Relaxed structures from a DFT study of an O vacancy holding one H in amorphous InGaZnO4 (cooled at 3 K/ps)

They can include metastable forms and reference structures, such as a clean host or a free molecule. Learned potentials proposed many of the starting structures, and made any amorphous part.

A periodic cell (Ga24HIn24O95Zn24, charge -1), relaxed in r2SCAN:
168
Lattice="12.9457 0 0 0 12.9457 0 0 0 12.9457" pbc="T T T"
Zn 1.225 2.614 0.024
O 2.227 6.305 0.03
O 7.959 3.055 0.111
In 11.165 8.431 0.114
O 8.24 12.914 0.162
O 5.557 1.164 0.316
O 5.143 7.876 0.359
O 12.36 6.644 0.504
Ga 4.615 12.464 0.702
O 9.5 7.496 0.811
In 2.258 10.476 0.803
Ga 11.913 4.803 0.876
Zn 12.332 11.486 0.95
Ga 9.786 0.586 1.008
Zn 7.21 1.693 1.386
O 12.303 9.555 1.387
O 7.612 10.046 1.41
Ga 9.24 3.713 1.511
In 4.278 2.439 1.633
O 4.638 4.591 1.571
In 6.354 5.87 1.579
Zn 5.77 9.328 1.632
O 4.336 10.802 1.586
O 0.937 2.025 1.83
O 10.868 12.34 1.826
In 1.096 6.845 1.888
O 2.342 8.639 1.919
Ga 8.608 8.594 1.946
O 1.124 11.699 1.996
O 3.7 0.49 2.078
O 0.497 4.862 2.089
O 9.07 1.811 2.306
O 10.863 4.146 2.32
O 7.912 4.668 2.322
O 7.075 7.673 2.348
Zn 1.826 0.503 2.506
O 6.047 2.215 2.87
Ga 1.02 3.402 3.003
O 2.882 6.348 3.038
Ga 11.834 9.175 3.109
O 9.916 9.087 3.229
O 2.907 3.344 3.431
O 12.732 7.608 3.401
Ga 3.993 5.014 3.535
Ga 3.223 8.122 3.48
O 4.879 8.898 3.525
Zn 4.516 10.908 3.608
O 5.723 5.731 3.704
Zn 11.008 12.109 3.678
Zn 1.056 11.294 3.961
O 12.22 10.641 4.131
Ga 5.893 0.982 4.205
Zn 11.215 4.375 4.207
O 5.896 12.086 4.202
Zn 9.216 1.661 4.34
In 7.575 4.602 4.349
In 6.473 7.65 4.377
O 1.253 0.304 4.489
O 12.892 3.33 4.491
O 8.342 6.529 4.734
O 2.878 10.982 4.716
Ga 9.25 9.667 4.879
O 9.447 11.522 4.943
O 11.025 0.711 4.971
O 9.418 3.54 4.979
O 2.296 8.066 5.027
O 7.439 9.428 4.986
O 4.335 1.425 5.101
O 7.506 1.061 5.234
Ga 3.301 2.938 5.322
In 0.344 7.105 5.317
O 3.859 4.659 5.442
O 11.347 5.946 5.404
Zn 7.337 11.828 5.477
In 0.02 1.628 5.619
In 2.937 12.889 5.826
Ga 9.736 6.747 5.891
O 6.553 3.912 5.973
O 10.002 8.575 6.152
Ga 10.381 12.433 6.317
O 5.878 7.366 6.369
In 2.142 9.618 6.374
O 2.108 2.096 6.455
O 0.247 8.764 6.557
Zn 6.729 2.137 6.831
Ga 9.476 3.796 6.843
In 5.339 5.392 6.827
O 0.885 5.742 6.785
In 6.987 9.044 7.099
O 1.75 11.523 7.145
O 7.755 11.027 7.154
O 11.45 11.231 7.166
O 11.255 3.583 7.257
O 9.166 5.58 7.262
Zn 12.021 5.347 7.401
O 4.166 12.75 7.513
O 10.028 0.683 7.623
In 11.496 9.163 7.63
O 12.916 1.11 7.692
O 8.322 2.813 7.851
O 3.089 8.439 7.866
In 2.036 6.594 8.197
O 11.446 7.081 8.168
O 3.796 5.526 8.327
Ga 5.088 1.157 8.447
Zn 11.261 2.005 8.367
O 5.651 9.918 8.448
In 0.031 12.024 8.38
H 7.61 0.065 8.539
In 1.75 1.99 8.649
O 7.92 8.068 8.667
Zn 3.072 11.714 8.666
O 6.359 5.251 8.8
Zn 6.684 11.559 8.758
In 8.268 6.024 9.085
Ga 4.34 8.899 9.131
O 3.69 2.085 9.324
O 0.145 10.131 9.317
In 9.253 12.693 9.32
O 1.035 3.729 9.407
Ga 7.537 2.797 9.48
O 10.386 9.293 9.48
O 1.687 12.804 9.609
Ga 4.86 5.737 9.785
O 5.52 12.811 9.899
Ga 11.147 7.243 9.957
Ga 8.607 9.121 10.02
O 3.387 10.292 9.966
O 11.279 12.476 10.015
O 1.785 7.307 10.087
O 11.279 2.625 10.229
O 5.024 7.555 10.327
Zn 1.578 9.279 10.331
O 8.241 11.031 10.256
O 8.357 4.246 10.393
O 12.091 5.655 10.419
O 8.5 1.418 10.482
Ga 12.611 3.888 10.558
O 9.429 6.953 10.618
O 6.138 2.575 10.728
In 11.619 10.489 10.825
Zn 4.125 2.853 10.999
Zn 4.525 11.45 11.007
O 12.153 8.258 11.219
Zn 11.834 0.888 11.335
O 4.708 4.803 11.345
O 7.516 8.88 11.541
Ga 1.522 12.665 11.472
In 6.74 0.633 11.558
O 0.733 1.341 11.635
In 9.631 2.955 11.584
In 0.615 6.571 11.63
Zn 6.747 4.166 11.817
Ga 6.212 7.668 11.819
O 0.172 11.512 12.096
O 2.056 9.158 12.201
O 10.181 10.219 12.34
O 5.904 11.634 12.34
O 0.042 4.071 12.395
Zn 9.069 6.192 12.381
O 3.093 12.143 12.362
O 7.045 6.05 12.45
In 8.069 10.823 12.492
O 10.713 1.569 12.744
O 3.182 2.935 12.752
O 10.137 4.612 12.887
Zn 3.47 4.887 12.923
Zn 3.291 7.932 12.937

A periodic cell (Ga24HIn24O95Zn24, charge -1), relaxed in HSE06:
168
Lattice="12.9457 0 0 0 12.9457 0 0 0 12.9457" pbc="T T T"
Zn 1.228 2.61 0.025
O 2.222 6.302 0.027
O 7.959 3.065 0.115
In 11.167 8.434 0.106
O 8.238 12.898 0.155
O 5.558 1.162 0.302
O 5.133 7.927 0.33
O 12.371 6.646 0.505
Ga 4.61 12.471 0.694
O 9.509 7.503 0.798
In 2.285 10.476 0.823
Ga 11.914 4.806 0.877
Ga 9.778 0.577 1.004
Zn 12.333 11.473 0.954
Zn 7.21 1.697 1.377
O 12.275 9.547 1.391
O 7.616 10.022 1.39
Ga 9.247 3.705 1.514
In 4.285 2.442 1.615
O 4.654 4.592 1.572
In 6.384 5.838 1.6
Zn 5.766 9.329 1.621
O 4.333 10.819 1.595
O 0.946 2.037 1.838
O 10.869 12.346 1.824
In 1.098 6.837 1.897
O 2.339 8.629 1.922
Ga 8.61 8.581 1.943
O 3.69 0.509 2.048
O 1.134 11.69 1.99
O 0.492 4.867 2.104
O 9.073 1.807 2.299
O 10.864 4.154 2.319
O 7.081 7.652 2.344
O 7.919 4.639 2.35
Zn 1.823 0.504 2.498
O 6.03 2.185 2.852
Ga 1.024 3.408 3.008
O 2.887 6.347 3.049
Ga 11.825 9.164 3.11
O 9.908 9.079 3.233
O 2.909 3.355 3.437
O 12.742 7.611 3.41
Ga 4.001 5.015 3.542
Ga 3.221 8.118 3.482
O 4.878 8.888 3.518
Zn 4.52 10.897 3.623
O 5.732 5.727 3.706
Zn 10.998 12.095 3.676
Zn 1.059 11.294 3.957
O 12.223 10.634 4.117
Ga 5.885 0.974 4.199
Zn 11.227 4.372 4.21
O 5.898 12.084 4.202
Zn 9.216 1.67 4.338
In 7.595 4.623 4.374
In 6.477 7.648 4.368
O 1.268 0.297 4.491
O 12.894 3.305 4.492
O 8.353 6.537 4.739
O 2.88 10.984 4.733
Ga 9.248 9.66 4.885
O 11.034 0.698 4.974
O 9.422 3.543 4.993
O 2.283 8.091 5.02
O 7.445 9.405 4.997
O 9.452 11.512 4.959
O 4.33 1.416 5.098
O 7.499 1.065 5.22
Ga 3.303 2.93 5.317
In 0.342 7.132 5.328
O 3.877 4.644 5.444
O 11.356 5.954 5.404
Zn 7.344 11.843 5.479
In 0.034 1.606 5.606
In 2.94 12.883 5.831
Ga 9.747 6.75 5.895
O 6.563 3.937 5.979
O 10.022 8.574 6.145
O 5.879 7.363 6.349
Ga 10.397 12.43 6.321
O 2.111 2.092 6.449
In 2.135 9.622 6.381
O 0.242 8.782 6.562
Zn 6.74 2.149 6.823
In 5.339 5.402 6.823
O 0.893 5.788 6.797
Ga 9.481 3.803 6.856
In 6.972 9.039 7.096
O 7.727 11.017 7.149
O 1.744 11.52 7.145
O 11.455 11.225 7.175
O 11.249 3.6 7.283
O 9.171 5.587 7.263
Zn 12.033 5.358 7.398
O 4.155 12.755 7.515
O 10.037 0.672 7.629
In 11.491 9.162 7.637
O 12.921 1.1 7.673
O 8.324 2.82 7.855
O 3.085 8.451 7.865
In 2.049 6.616 8.206
O 11.45 7.091 8.176
O 3.801 5.551 8.323
Zn 11.275 2.007 8.366
O 5.649 9.899 8.449
In 0.028 12.021 8.38
H 7.616 0.087 8.536
Ga 5.081 1.154 8.457
In 1.749 1.982 8.634
O 7.933 8.075 8.649
Zn 3.054 11.725 8.667
O 6.36 5.294 8.788
Zn 6.681 11.55 8.76
In 8.268 6.029 9.073
Ga 4.333 8.904 9.135
O 3.673 2.071 9.325
O 0.134 10.146 9.334
In 9.246 12.701 9.319
O 1.018 3.686 9.417
Ga 7.546 2.771 9.485
O 10.383 9.292 9.481
O 1.665 12.807 9.612
Ga 4.867 5.755 9.777
O 5.52 12.804 9.9
Ga 11.151 7.229 9.961
Ga 8.602 9.139 9.996
O 3.387 10.297 9.961
O 11.26 12.476 10.013
O 1.779 7.317 10.091
O 11.267 2.631 10.237
O 5.025 7.563 10.327
Zn 1.571 9.291 10.345
O 8.242 11.037 10.252
O 8.343 4.234 10.389
O 12.125 5.655 10.416
O 8.495 1.409 10.493
Ga 12.608 3.881 10.571
O 9.438 6.91 10.599
O 6.139 2.561 10.72
In 11.6 10.498 10.818
Zn 4.127 2.857 10.989
Zn 4.515 11.455 11.016
O 12.143 8.249 11.221
Zn 11.824 0.891 11.337
O 4.714 4.804 11.325
O 7.529 8.873 11.521
Ga 1.503 12.654 11.475
In 6.734 0.621 11.555
In 9.621 2.956 11.588
In 0.614 6.582 11.633
O 0.722 1.324 11.66
Zn 6.749 4.168 11.799
Ga 6.215 7.678 11.822
O 0.139 11.52 12.086
O 2.062 9.189 12.215
O 10.177 10.211 12.328
O 5.901 11.634 12.344
O 0.031 4.063 12.404
Zn 9.064 6.19 12.378
O 3.082 12.141 12.361
O 7.031 6.056 12.47
In 8.075 10.814 12.485
O 10.686 1.565 12.737
O 3.188 2.948 12.753
O 10.133 4.605 12.891
Zn 3.491 4.896 12.916
Zn 3.275 7.932 12.939

A periodic cell (Ga24HIn24O95Zn24, charge +1), relaxed in r2SCAN:
168
Lattice="12.9457 0 0 0 12.9457 0 0 0 12.9457" pbc="T T T"
Zn 1.261 2.611 0.038
O 8.337 12.845 0.033
O 7.968 3.033 0.081
O 2.24 6.288 0.055
Zn 3.309 7.909 0.053
In 11.141 8.338 0.078
O 5.607 1.165 0.384
O 5.179 7.811 0.404
O 12.365 6.61 0.502
Ga 4.636 12.475 0.74
In 2.272 10.484 0.782
Ga 11.923 4.77 0.876
O 9.49 7.459 0.874
Ga 9.76 0.584 1.012
Zn 12.363 11.53 1.027
O 12.117 9.594 1.354
Zn 7.163 1.847 1.468
Ga 9.243 3.731 1.495
O 7.628 10.054 1.465
O 4.638 4.597 1.588
In 6.323 5.924 1.577
O 4.347 10.793 1.579
In 4.24 2.445 1.662
Zn 5.774 9.327 1.654
O 0.951 2 1.832
In 1.098 6.816 1.898
O 2.339 8.634 1.905
O 10.835 12.34 1.85
Ga 8.614 8.588 1.983
O 1.141 11.662 2.032
O 3.705 0.48 2.111
O 0.49 4.838 2.1
O 9.028 1.809 2.296
O 10.858 4.128 2.315
O 7.893 4.682 2.288
O 7.075 7.704 2.42
Zn 1.825 0.48 2.542
O 5.988 2.292 2.934
Ga 1.009 3.375 3.011
O 2.882 6.346 3.043
Ga 11.796 9.18 3.101
O 9.874 9.06 3.313
O 2.897 3.331 3.433
O 12.739 7.64 3.384
Ga 3.996 5.011 3.54
Ga 3.216 8.123 3.475
O 4.873 8.921 3.546
Zn 4.455 10.935 3.59
O 5.715 5.767 3.712
Zn 10.96 12.135 3.716
Zn 1.017 11.28 4.005
O 12.163 10.656 4.122
O 5.877 12.091 4.141
Ga 5.866 0.99 4.208
Zn 11.219 4.372 4.197
Zn 9.182 1.697 4.336
In 7.564 4.66 4.326
In 6.426 7.698 4.414
O 1.224 0.293 4.512
O 12.876 3.309 4.494
O 2.854 10.979 4.724
O 8.304 6.601 4.806
O 10.962 0.713 5.039
O 9.4 3.583 4.957
O 2.329 8.047 5.041
Ga 9.263 9.642 4.957
O 9.389 11.496 5.05
O 4.327 1.413 5.139
O 7.493 1.073 5.213
Ga 3.275 2.921 5.319
In 0.37 7.105 5.296
O 7.423 9.537 5.315
O 3.853 4.633 5.441
O 11.353 5.951 5.394
Zn 7.315 11.764 5.36
In 0.009 1.631 5.651
In 2.926 12.88 5.842
O 6.57 3.91 5.948
Ga 9.757 6.734 5.916
O 9.943 8.563 6.264
O 5.827 7.274 6.376
In 2.168 9.6 6.382
Ga 10.365 12.445 6.386
O 2.092 2.079 6.47
O 0.234 8.816 6.458
Zn 6.732 2.162 6.784
Ga 9.474 3.812 6.824
In 5.322 5.302 6.844
O 0.907 5.737 6.759
O 11.252 3.546 7.231
In 7.067 8.686 7.218
O 11.435 11.242 7.226
O 1.775 11.509 7.155
O 9.188 5.585 7.299
O 7.659 11.917 7.343
H 7.756 12.882 7.344
Zn 12.055 5.303 7.371
O 4.19 12.742 7.517
In 11.555 9.145 7.624
O 12.884 1.085 7.716
O 9.921 0.611 7.765
O 8.332 2.799 7.814
O 3.081 8.411 7.894
In 2.058 6.526 8.208
O 11.522 7.051 8.158
O 5.729 9.833 8.263
Ga 5.126 1.119 8.45
Zn 11.223 1.987 8.368
O 3.816 5.46 8.351
In 0.075 11.999 8.396
In 1.771 1.966 8.658
Zn 3.089 11.713 8.667
O 6.405 5.268 8.808
O 8.043 8.055 8.845
Zn 6.606 11.378 8.959
Ga 4.402 8.876 9.076
In 8.337 5.988 9.16
O 3.732 2.051 9.321
O 0.274 10.097 9.315
Ga 7.541 2.763 9.443
O 1.048 3.709 9.399
O 10.503 9.31 9.442
In 9.435 12.558 9.49
O 1.718 12.796 9.624
Ga 4.894 5.724 9.79
Ga 11.238 7.214 9.943
O 3.525 10.293 9.92
O 5.647 12.798 9.884
O 1.819 7.225 10.103
O 11.422 12.408 10.116
O 11.29 2.578 10.236
O 8.211 11.042 10.157
O 5.062 7.553 10.295
Ga 8.847 9.051 10.275
Zn 1.699 9.2 10.3
O 8.484 1.312 10.364
O 8.392 4.195 10.379
O 12.091 5.607 10.427
Ga 12.626 3.845 10.553
O 6.171 2.559 10.727
O 9.514 7.014 10.697
In 11.78 10.393 10.857
Zn 4.145 2.846 10.992
Zn 4.538 11.452 11.053
O 12.235 8.219 11.229
Zn 11.88 0.896 11.394
O 4.741 4.793 11.353
O 7.441 8.936 11.549
Ga 1.549 12.655 11.487
In 6.78 0.655 11.613
In 9.636 2.915 11.567
In 0.647 6.478 11.639
O 0.769 1.33 11.657
Zn 6.75 4.162 11.814
Ga 6.207 7.657 11.818
O 9.995 9.927 12.011
O 2.208 9.189 12.159
O 0.243 11.461 12.174
O 0.071 4.059 12.389
O 7.07 6.051 12.433
Zn 9.077 6.162 12.43
O 5.919 11.652 12.362
O 3.135 12.169 12.365
In 8.001 10.801 12.522
O 3.212 2.926 12.749
O 10.709 1.567 12.757
O 10.149 4.584 12.872
Zn 3.496 4.88 12.927

A periodic cell (Ga24HIn24O95Zn24, charge +1), relaxed in HSE06:
168
Lattice="12.9457 0 0 0 12.9457 0 0 0 12.9457" pbc="T T T"
Zn 1.263 2.607 0.039
O 8.335 12.826 0.025
O 7.969 3.048 0.082
O 2.236 6.285 0.051
Zn 3.299 7.908 0.062
In 11.148 8.35 0.078
O 5.609 1.159 0.372
O 5.176 7.841 0.388
O 12.378 6.618 0.505
Ga 4.634 12.479 0.735
In 2.296 10.482 0.805
Ga 11.925 4.779 0.878
O 9.5 7.473 0.855
Ga 9.752 0.576 1.007
Zn 12.362 11.512 1.032
O 12.104 9.583 1.368
O 7.629 10.028 1.441
Zn 7.161 1.857 1.46
Ga 9.247 3.729 1.496
In 4.241 2.447 1.645
O 4.65 4.6 1.587
In 6.345 5.9 1.59
Zn 5.771 9.327 1.642
O 4.346 10.805 1.589
O 0.961 2.01 1.84
In 1.1 6.808 1.909
O 2.34 8.623 1.911
O 10.839 12.351 1.851
Ga 8.618 8.577 1.979
O 1.15 11.654 2.027
O 3.698 0.495 2.082
O 0.481 4.845 2.118
O 9.027 1.808 2.284
O 10.857 4.139 2.311
O 7.895 4.661 2.311
O 7.087 7.683 2.416
Zn 1.823 0.481 2.533
O 5.967 2.266 2.915
Ga 1.012 3.38 3.015
O 2.884 6.343 3.057
Ga 11.791 9.168 3.11
O 9.866 9.058 3.314
O 2.898 3.338 3.435
O 12.748 7.639 3.398
Ga 4.003 5.008 3.542
Ga 3.217 8.116 3.48
O 4.876 8.907 3.541
Zn 4.464 10.921 3.607
O 5.723 5.763 3.708
Zn 10.957 12.118 3.716
Zn 1.024 11.28 3.999
O 12.17 10.646 4.115
O 5.886 12.087 4.136
Ga 5.858 0.982 4.198
Zn 11.23 4.367 4.198
Zn 9.178 1.705 4.329
In 7.582 4.682 4.344
In 6.433 7.692 4.4
O 1.239 0.285 4.515
O 12.877 3.28 4.493
O 2.862 10.98 4.742
O 8.313 6.608 4.814
O 10.969 0.694 5.045
O 9.402 3.584 4.968
O 2.311 8.074 5.033
Ga 9.261 9.629 4.964
O 4.32 1.399 5.131
O 9.392 11.481 5.064
O 7.485 1.082 5.192
Ga 3.276 2.909 5.31
In 0.367 7.128 5.311
O 7.43 9.51 5.33
O 3.87 4.612 5.438
O 11.363 5.951 5.395
Zn 7.326 11.773 5.354
In 0.02 1.605 5.638
In 2.928 12.874 5.849
Ga 9.77 6.733 5.921
O 6.579 3.939 5.952
O 9.989 8.555 6.239
O 5.814 7.266 6.345
In 2.164 9.605 6.389
Ga 10.375 12.437 6.392
O 2.095 2.072 6.465
O 0.244 8.813 6.495
Zn 6.736 2.179 6.768
Ga 9.476 3.811 6.833
In 5.314 5.308 6.839
O 0.914 5.779 6.778
In 7.02 8.667 7.214
O 11.439 11.233 7.235
O 1.767 11.507 7.156
O 11.244 3.559 7.256
O 9.19 5.584 7.295
O 7.641 11.936 7.33
H 7.752 12.894 7.341
Zn 12.064 5.312 7.372
O 4.177 12.746 7.522
In 11.55 9.14 7.633
O 12.887 1.075 7.696
O 9.928 0.595 7.773
O 8.328 2.8 7.816
O 3.095 8.428 7.887
In 2.072 6.564 8.21
O 11.512 7.055 8.17
O 3.818 5.491 8.346
O 5.731 9.824 8.282
Zn 11.237 1.987 8.369
In 0.07 11.996 8.396
Ga 5.116 1.118 8.459
In 1.769 1.959 8.645
Zn 3.068 11.724 8.671
O 6.401 5.32 8.793
O 8.058 8.052 8.8
Zn 6.608 11.388 8.943
In 8.336 5.985 9.142
Ga 4.394 8.889 9.092
O 3.717 2.043 9.319
O 0.262 10.117 9.338
Ga 7.55 2.731 9.447
O 1.031 3.663 9.415
O 10.501 9.308 9.448
In 9.44 12.566 9.499
O 1.697 12.802 9.629
Ga 4.898 5.746 9.782
O 3.52 10.303 9.922
O 5.643 12.789 9.889
Ga 11.235 7.204 9.952
O 1.811 7.246 10.101
O 8.223 11.041 10.133
O 11.412 12.414 10.116
O 11.276 2.591 10.245
Ga 8.829 9.057 10.227
O 5.063 7.566 10.301
Zn 1.687 9.22 10.325
O 8.479 1.297 10.373
O 8.379 4.184 10.367
O 12.124 5.615 10.434
Ga 12.622 3.844 10.57
O 6.174 2.542 10.724
O 9.505 6.988 10.668
In 11.761 10.403 10.855
Zn 4.149 2.849 10.983
Zn 4.528 11.463 11.063
O 12.22 8.218 11.234
O 4.746 4.795 11.33
Zn 11.872 0.905 11.397
O 7.455 8.933 11.523
Ga 1.53 12.639 11.493
In 6.775 0.64 11.613
In 9.628 2.926 11.572
In 0.649 6.502 11.643
O 0.759 1.307 11.688
Zn 6.754 4.163 11.793
Ga 6.213 7.666 11.823
O 10.01 9.947 12.026
O 2.215 9.211 12.179
O 0.214 11.46 12.167
O 0.057 4.049 12.403
O 7.06 6.057 12.448
Zn 9.074 6.17 12.42
O 5.922 11.646 12.365
O 3.123 12.164 12.368
In 8.015 10.788 12.514
O 10.677 1.562 12.745
O 3.216 2.937 12.75
O 10.143 4.586 12.875
Zn 3.514 4.886 12.918

A periodic cell (Ga24HIn24O95Zn24, charge +1), relaxed in r2SCAN:
168
Lattice="12.9457 0 0 0 12.9457 0 0 0 12.9457" pbc="T T T"
Zn 1.245 2.618 0.016
Zn 3.306 7.916 0.018
O 7.975 3.024 0.075
O 2.238 6.297 0.053
In 11.157 8.403 0.115
O 8.247 12.917 0.173
O 5.559 1.164 0.31
O 5.17 7.841 0.392
O 12.36 6.628 0.507
Ga 4.624 12.475 0.728
O 9.491 7.482 0.83
In 2.275 10.472 0.808
Ga 11.915 4.789 0.876
Ga 9.798 0.584 1.024
Zn 12.351 11.497 0.987
Zn 7.222 1.692 1.363
O 12.269 9.559 1.381
Ga 9.237 3.722 1.502
O 7.619 10.056 1.452
In 4.286 2.442 1.619
O 4.638 4.584 1.609
In 6.344 5.913 1.587
O 4.357 10.817 1.612
Zn 5.774 9.325 1.666
O 0.97 2.017 1.82
In 1.1 6.831 1.899
O 2.351 8.636 1.92
O 10.872 12.341 1.851
Ga 8.61 8.589 1.962
O 1.144 11.692 2.01
O 3.733 0.501 2.143
O 0.5 4.845 2.086
O 9.074 1.821 2.3
O 10.859 4.147 2.318
O 7.889 4.664 2.3
O 7.073 7.701 2.404
Zn 1.836 0.493 2.513
O 6.055 2.203 2.861
Ga 1.012 3.386 3.002
O 2.885 6.344 3.045
Ga 11.83 9.164 3.109
O 9.91 9.071 3.255
O 12.737 7.605 3.403
O 2.897 3.329 3.492
Ga 4.014 5.027 3.543
Ga 3.223 8.118 3.488
O 4.873 8.917 3.561
Zn 4.495 10.918 3.641
O 5.73 5.765 3.726
Zn 10.984 12.12 3.709
Zn 1.021 11.268 3.955
Ga 5.995 0.949 4.145
O 12.184 10.642 4.131
Zn 11.225 4.412 4.19
Zn 9.249 1.696 4.323
In 7.583 4.648 4.34
O 5.857 12.091 4.324
In 6.467 7.698 4.431
O 1.187 0.318 4.5
O 12.896 3.342 4.499
O 8.347 6.574 4.746
O 2.834 10.984 4.725
Ga 9.266 9.672 4.887
O 10.984 0.721 5.028
O 9.421 3.574 4.961
O 2.307 8.046 5.041
O 9.419 11.524 4.984
O 7.437 9.525 5.113
O 7.544 1.069 5.225
O 4.42 1.519 5.203
In 0.354 7.095 5.322
Ga 3.161 3.059 5.369
O 11.348 5.957 5.419
O 3.863 4.709 5.465
Zn 7.349 11.837 5.578
In 12.896 1.665 5.658
Ga 9.742 6.766 5.905
In 2.768 12.84 5.85
O 6.566 3.914 5.964
H 4.732 1.353 6.119
O 9.939 8.597 6.218
O 5.951 7.373 6.427
In 2.128 9.569 6.403
Ga 10.345 12.427 6.357
O 2.101 2.077 6.474
O 0.199 8.792 6.497
Zn 6.835 2.158 6.817
Ga 9.509 3.822 6.819
In 5.381 5.405 6.843
O 0.885 5.722 6.792
O 11.281 3.533 7.232
In 7.107 9.055 7.158
O 11.442 11.252 7.205
O 1.763 11.474 7.191
O 9.199 5.59 7.28
Zn 12.02 5.331 7.396
O 7.822 11.27 7.375
O 4.122 12.86 7.448
In 11.5 9.168 7.648
O 9.897 0.625 7.701
O 12.896 1.09 7.716
O 8.369 2.832 7.839
O 3.03 8.386 7.914
In 2.042 6.496 8.245
O 11.452 7.085 8.179
O 3.837 5.492 8.346
O 5.596 9.887 8.292
Zn 11.199 1.96 8.371
In 0.051 12 8.416
Ga 5.13 1.159 8.481
In 1.756 1.953 8.708
O 7.937 8.081 8.748
Zn 3.132 11.723 8.653
O 6.4 5.232 8.822
Zn 6.604 11.429 8.876
In 8.295 6.02 9.102
Ga 4.357 8.85 9.089
O 3.73 2.077 9.333
O 0.2 10.094 9.327
In 9.357 12.478 9.335
O 1.066 3.722 9.411
Ga 7.589 2.766 9.469
O 10.385 9.416 9.467
O 1.735 12.794 9.615
Ga 4.899 5.723 9.802
O 5.604 12.781 9.831
O 3.461 10.292 9.927
Ga 11.191 7.186 9.968
O 11.365 12.431 10.037
O 1.793 7.237 10.124
Ga 8.692 9.066 10.125
O 11.287 2.585 10.224
O 8.481 1.262 10.34
O 5.056 7.55 10.321
Zn 1.64 9.217 10.31
O 8.161 11.069 10.253
O 8.405 4.205 10.391
O 12.088 5.604 10.408
Ga 12.624 3.843 10.549
O 9.451 7.001 10.638
O 6.177 2.543 10.7
In 11.705 10.44 10.862
Zn 4.155 2.854 11.009
Zn 4.526 11.387 11.063
O 12.161 8.226 11.221
Zn 11.871 0.864 11.345
O 4.752 4.787 11.367
Ga 1.552 12.667 11.484
In 6.768 0.617 11.558
O 0.767 1.353 11.607
In 9.645 2.908 11.573
O 7.504 8.915 11.571
In 0.619 6.492 11.651
Zn 6.769 4.158 11.809
Ga 6.224 7.666 11.83
O 0.21 11.513 12.135
O 2.165 9.194 12.172
O 10.136 10.154 12.264
O 5.915 11.646 12.338
O 0.062 4.075 12.384
O 7.066 6.05 12.447
Zn 9.082 6.172 12.399
O 3.124 12.162 12.379
In 8.065 10.828 12.538
O 10.718 1.532 12.727
O 3.201 2.939 12.752
O 10.146 4.586 12.875
Zn 3.492 4.891 12.937
